Relaxed surfaces of NbC (Fm-3m)

Miller indices refer to the conventional cell with roughly a = 4.5 Å. A slab's termination, or an adsorbate's site, needn't be the most stable one. Unless it was free, the lattice is the bulk crystal's, which may come from another functional.

A (100) slab (4 C and 4 Nb atoms), relaxed in r2SCAN:
8
Lattice="3.1691 0 0 0 3.1691 0 0 0 21.5026" pbc="T T F"
C 1.585 1.585 7.364
Nb 0 0 7.533
C 0 0 9.573
Nb 1.585 1.585 9.702
Nb 0 0 11.801
C 1.585 1.585 11.929
Nb 1.585 1.585 13.97
C 0 0 14.138

A (100) slab with H added as an adsorbate (16 C, 1 H and 16 Nb atoms), relaxed in r2SCAN with the first 16 atoms held:
33
Lattice="6.3381 0 0 0 6.3381 0 0 0 21.5026" pbc="T T F"
C 1.585 1.585 6.114
C 4.754 1.585 6.114
C 1.585 4.754 6.114
C 4.754 4.754 6.114
Nb 0 0 6.283
Nb 3.169 0 6.283
Nb 0 3.169 6.283
Nb 3.169 3.169 6.283
C 0 0 8.323
C 3.169 0 8.323
C 0 3.169 8.323
C 3.169 3.169 8.323
Nb 1.585 1.585 8.452
Nb 4.754 1.585 8.452
Nb 1.585 4.754 8.452
Nb 4.754 4.754 8.452
Nb 0.057 0.057 10.57
Nb 3.112 0.057 10.57
Nb 0.057 3.112 10.57
Nb 3.112 3.112 10.57
C 1.585 1.585 10.663
C 4.754 1.585 10.687
C 1.585 4.754 10.687
C 4.754 4.754 10.668
Nb 4.754 1.585 12.737
Nb 1.585 4.754 12.737
Nb 4.754 4.754 12.681
Nb 1.585 1.585 12.916
C 3.176 3.176 12.876
C 6.331 3.176 12.876
C 3.176 6.331 12.876
C 6.331 6.331 12.876
H 1.585 1.585 14.736

A (100) slab with H added as an adsorbate (16 C, 1 H and 16 Nb atoms), relaxed in r2SCAN with the first 16 atoms held:
33
Lattice="6.3381 0 0 0 6.3381 0 0 0 21.5026" pbc="T T F"
C 1.585 1.585 6.114
C 4.754 1.585 6.114
C 1.585 4.754 6.114
C 4.754 4.754 6.114
Nb 0 0 6.283
Nb 3.169 0 6.283
Nb 0 3.169 6.283
Nb 3.169 3.169 6.283
C 0 0 8.323
C 3.169 0 8.323
C 0 3.169 8.323
C 3.169 3.169 8.323
Nb 1.585 1.585 8.452
Nb 4.754 1.585 8.452
Nb 1.585 4.754 8.452
Nb 4.754 4.754 8.452
Nb 0 0 10.486
Nb 3.169 0 10.549
Nb 0 3.169 10.549
Nb 3.169 3.169 10.578
C 1.582 1.582 10.683
C 4.756 1.582 10.683
C 1.582 4.757 10.683
C 4.757 4.757 10.683
Nb 1.613 1.612 12.717
Nb 4.725 1.612 12.717
Nb 1.612 4.725 12.717
Nb 4.726 4.725 12.717
C 3.169 0 12.887
C 0 3.169 12.887
C 3.169 3.168 12.941
C 0 6.337 13.151
H 0 0.004 14.27
